Relaxed structures from a DFT study of the etch step Br2(g) → Br (on 1 O and 2 Sr) + Br (on 2 Sr) (Br2 breaking its Br-Br bond) on bare tetragonal SrTiO3(001), SrO-ended

They can include metastable forms and reference structures, such as a clean host or a free molecule. Learned potentials proposed many of the starting structures, and made any amorphous part.

A slab (O56Sr24Ti16), relaxed in r2SCAN+rVV10 with the first 40 atoms held:
96
Lattice="11.0046 0 0 0 11.0046 0 0 0 25" pbc="T T F"
O 5.495 0.001 6
O 10.998 0.001 6
O 2.754 2.752 6
O 8.257 2.752 6
O 5.495 5.503 6
O 10.998 5.503 6
O 2.754 8.255 6
O 8.257 8.255 6
Sr 2.751 0.003 6.193
Sr 8.253 0.003 6.193
Sr 5.499 2.754 6.193
Sr 11.001 2.754 6.193
Sr 2.751 5.505 6.193
Sr 8.253 5.505 6.193
Sr 5.499 8.256 6.193
Sr 11.001 8.256 6.193
Ti 5.501 0.002 7.918
Ti 11.003 0.002 7.918
Ti 2.749 2.753 7.918
Ti 8.252 2.753 7.918
Ti 5.501 5.505 7.918
Ti 11.003 5.505 7.918
Ti 2.749 8.256 7.918
Ti 8.252 8.256 7.918
O 4.061 1.313 7.957
O 9.564 1.313 7.957
O 1.31 1.441 7.95
O 6.812 1.441 7.95
O 4.188 4.064 7.957
O 9.69 4.064 7.957
O 1.437 4.192 7.951
O 6.939 4.192 7.951
O 4.061 6.816 7.957
O 9.564 6.816 7.957
O 1.31 6.943 7.95
O 6.812 6.943 7.95
O 4.188 9.567 7.957
O 9.69 9.567 7.957
O 1.437 9.694 7.951
O 6.939 9.694 7.951
O 0.002 0.001 9.916
Sr 2.749 0.001 9.917
O 5.504 0.001 9.916
Sr 8.252 0.001 9.917
O 2.745 2.753 9.917
Sr 5.501 2.753 9.917
O 8.248 2.752 9.917
Sr 11.002 2.753 9.917
O 0.002 5.504 9.917
Sr 2.749 5.503 9.917
O 5.505 5.503 9.917
Sr 8.251 5.504 9.917
O 2.745 8.255 9.917
Sr 5.501 8.256 9.917
O 8.247 8.255 9.917
Sr 11.003 8.255 9.917
Ti 5.5 0.002 11.916
Ti 11.003 0.002 11.916
O 1.43 1.32 11.882
O 6.933 1.32 11.882
O 4.181 1.433 11.877
O 9.684 1.433 11.878
Ti 2.749 2.753 11.916
Ti 8.251 2.753 11.916
O 1.317 4.072 11.883
O 6.819 4.071 11.883
O 4.068 4.184 11.878
O 9.571 4.184 11.878
Ti 5.5 5.504 11.916
Ti 11.003 5.504 11.916
O 1.43 6.822 11.882
O 6.933 6.822 11.882
O 4.181 6.935 11.878
O 9.684 6.936 11.877
Ti 2.749 8.255 11.915
Ti 8.251 8.255 11.915
O 1.317 9.573 11.882
O 6.819 9.573 11.882
O 4.068 9.687 11.878
O 9.57 9.687 11.877
Sr 2.75 0.002 13.64
Sr 8.252 0.001 13.64
Sr 5.5 2.751 13.641
Sr 11.001 2.753 13.64
Sr 2.75 5.505 13.641
Sr 8.252 5.505 13.64
Sr 5.499 8.255 13.641
Sr 11.001 8.255 13.64
O 5.498 0.002 13.834
O 11 0 13.834
O 2.752 2.751 13.834
O 8.255 2.751 13.834
O 5.497 5.504 13.834
O 11 5.504 13.834
O 2.752 8.255 13.834
O 8.255 8.255 13.834
